Relaxed structures from a DFT study of the 180° domain wall on (10-10) in wurtzite Al0.667Mg0.167Ti0.167N

They can include metastable forms and reference structures, such as a clean host or a free molecule. Learned potentials proposed many of the starting structures, and made any amorphous part.

The alloy with the wall at one place (Al72Mg18N108Ti18), relaxed in r2SCAN+rVV10:
216
Lattice="9.9747 0 0 0 9.5661 0 -0.0268 1.5837 24.9127" pbc="T T T"
N 2.711 2.387 0.936
Al 4.628 2.388 0.942
Al 9.713 2.362 0.942
N 7.76 5.393 0.906
N 2.66 8.638 0.93
Mg 9.797 8.652 0.941
N 7.625 8.811 0.857
N 7.735 2.353 0.959
N 2.743 5.51 1.046
Al 4.616 5.545 1.026
Al 9.691 5.508 0.967
Al 4.613 8.633 0.989
Ti 2.201 0.746 1.813
N 5.136 0.741 1.819
Ti 7.129 0.719 1.787
N 0.359 0.841 1.784
N 0.25 3.927 1.822
Al 7.105 3.924 1.83
N 5.23 3.919 1.863
Al 2.153 3.972 1.861
Al 2.138 7.025 1.916
N 5.127 7.116 1.907
Mg 7.178 7.098 1.892
N 0.251 6.97 1.968
N 2.724 3.971 3.627
N 7.704 4.013 3.623
Al 9.651 4.008 3.63
N 2.778 0.592 3.673
N 7.538 0.613 3.681
Mg 9.7 0.569 3.671
Ti 4.719 0.734 3.746
Al 4.599 3.929 3.691
Al 4.605 7.015 3.688
N 2.729 7.064 3.74
Al 9.656 7.025 3.771
N 7.773 7.057 3.845
N 9.736 2.386 4.542
Mg 2.064 2.335 4.624
N 5.141 2.34 4.618
Ti 7.726 2.342 4.59
Al 2.16 5.455 4.627
N 5.23 5.48 4.615
Al 7.121 5.515 4.646
Al 2.152 8.601 4.633
N 5.244 8.597 4.612
Al 7.163 8.581 4.628
N 0.248 5.453 4.659
N 0.292 8.532 4.719
N 2.783 5.362 6.379
Al 4.626 5.423 6.438
N 2.828 8.768 6.392
Al 4.565 2.347 6.456
N 7.638 2.327 6.509
N 7.695 5.429 6.459
Al 9.633 5.468 6.486
Ti 4.684 8.632 6.473
N 7.672 8.631 6.459
Al 9.656 8.587 6.485
N 2.673 2.263 6.571
Mg 9.773 2.317 6.582
N 5.288 0.724 7.254
N 0.216 0.527 7.425
Al 2.111 0.675 7.379
Ti 7.202 0.706 7.359
Al 2.148 3.903 7.37
N 5.224 3.875 7.37
Al 7.105 3.914 7.411
N 0.062 7.043 7.413
Mg 2.142 7.025 7.383
N 5.259 7.007 7.396
Al 7.189 6.997 7.37
N 0.28 4.033 7.469
N 2.791 3.816 9.144
N 2.595 0.638 9.205
Mg 4.646 0.687 9.236
N 7.73 0.729 9.241
Al 9.724 0.662 9.217
Al 4.666 3.882 9.207
N 7.708 3.874 9.207
Al 9.634 3.944 9.215
Al 4.626 7.021 9.249
N 7.695 7.039 9.216
Al 9.65 7.024 9.234
N 2.813 7.194 9.253
N 0.261 2.298 9.992
Ti 2.176 2.29 10.069
N 5.242 2.369 10.134
Al 7.136 5.426 10.122
N 5.247 5.461 10.106
Al 2.129 8.622 10.12
Al 7.103 2.351 10.165
N 0.085 5.486 10.19
Mg 2.167 5.51 10.155
N 0.175 8.637 10.189
N 5.348 8.553 10.207
Ti 7.21 8.639 10.15
N 2.775 2.216 11.919
Al 4.713 2.329 11.922
Al 4.635 5.426 11.939
N 7.614 2.267 11.956
Mg 9.656 2.321 11.99
N 7.688 5.459 11.961
Al 9.659 5.455 12.009
N 2.824 5.577 12.038
N 2.746 8.644 11.965
Al 9.703 8.64 12.023
Al 4.656 8.656 11.972
N 7.755 8.7 12.04
N 5.261 3.876 12.774
Al 7.133 3.834 12.892
Mg 2.15 3.938 12.944
Al 2.156 7.025 12.872
Ti 7.179 7.025 12.889
N 0.208 7.074 12.93
N 5.285 7.087 12.852
Ti 2.21 10.26 12.91
N 5.196 10.252 12.862
Al 7.095 10.327 12.861
N 0.121 3.988 12.99
N 0.306 10.142 12.992
Mg 4.676 3.857 14.725
N 7.686 3.867 14.743
Al 4.636 7.033 14.669
N 7.745 6.99 14.742
N 2.758 7.056 14.654
Al 4.669 10.317 14.699
N 7.714 10.315 14.682
N 2.791 10.392 14.727
Al 9.621 3.897 14.751
Al 9.687 7.052 14.773
Al 9.641 10.268 14.772
N 2.647 3.863 14.938
N 5.273 8.666 15.485
Al 7.127 2.318 15.627
N 5.195 5.586 15.553
Mg 2.17 8.698 15.63
Ti 7.244 8.677 15.586
N 5.271 2.152 15.716
N 0.188 2.266 15.654
Al 2.131 2.293 15.701
Al 7.041 5.404 15.66
N 0.272 5.497 15.663
Ti 2.281 5.478 15.69
N 9.953 8.67 15.723
Al 0.293 2.322 17.549
N 7.298 5.388 17.463
Ti 5.074 8.714 17.502
N 7.093 8.774 17.493
N 2.203 2.272 17.598
Al 5.267 2.298 17.565
N 7.255 2.294 17.573
Al 0.281 5.458 17.558
Mg 5.209 5.458 17.563
Al 0.357 8.673 17.571
N 2.269 5.476 17.663
N 2.265 8.724 17.67
N 9.687 3.875 18.333
Al 7.831 3.944 18.392
Mg 7.759 7.026 18.448
N 9.848 7.085 18.435
N 4.629 7.232 18.405
N 4.697 3.741 18.511
Al 2.832 3.838 18.509
Al 2.745 7.109 18.518
Al 2.764 10.314 18.513
N 4.705 10.318 18.535
Ti 7.753 10.288 18.454
N 9.688 10.266 18.482
Mg 0.311 3.9 20.272
N 2.322 3.854 20.307
Al 5.236 3.904 20.289
N 7.241 3.939 20.272
Ti 0.241 7.092 20.321
Mg 5.31 7.098 20.335
Al 0.333 10.309 20.337
N 2.219 10.324 20.325
N 7.172 10.26 20.321
N 2.207 7.103 20.362
N 7.36 7.129 20.424
Al 5.228 10.308 20.36
N 4.68 5.406 21.146
Al 2.836 2.34 21.235
Ti 7.734 2.347 21.233
Al 2.84 5.424 21.212
Al 7.794 5.54 21.222
Al 2.773 8.729 21.239
Al 7.822 8.68 21.227
N 9.722 8.755 21.226
N 9.607 2.225 21.277
N 4.78 2.303 21.28
N 9.69 5.566 21.292
N 4.657 8.809 21.288
N 2.206 5.393 22.995
Mg 5.251 5.482 23.05
N 2.201 8.805 22.999
N 7.241 8.807 23.039
Al 0.331 2.315 23.079
N 2.224 2.319 23.057
Al 5.273 2.349 23.116
N 7.194 2.359 23.104
Al 0.347 5.486 23.071
N 7.34 5.461 23.068
Al 0.343 8.743 23.059
Ti 5.268 8.75 23.107
N 9.715 10.302 23.839
Al 2.813 3.908 23.906
Mg 2.726 7.099 23.945
N 9.739 7.131 23.941
Al 2.745 10.3 23.924
Al 7.865 10.354 23.932
N 4.704 3.818 24.037
Al 7.829 3.92 23.965
N 9.729 3.901 23.957
Ti 7.719 7.081 23.955
N 4.699 10.346 24.021
N 4.95 7.226 24.089
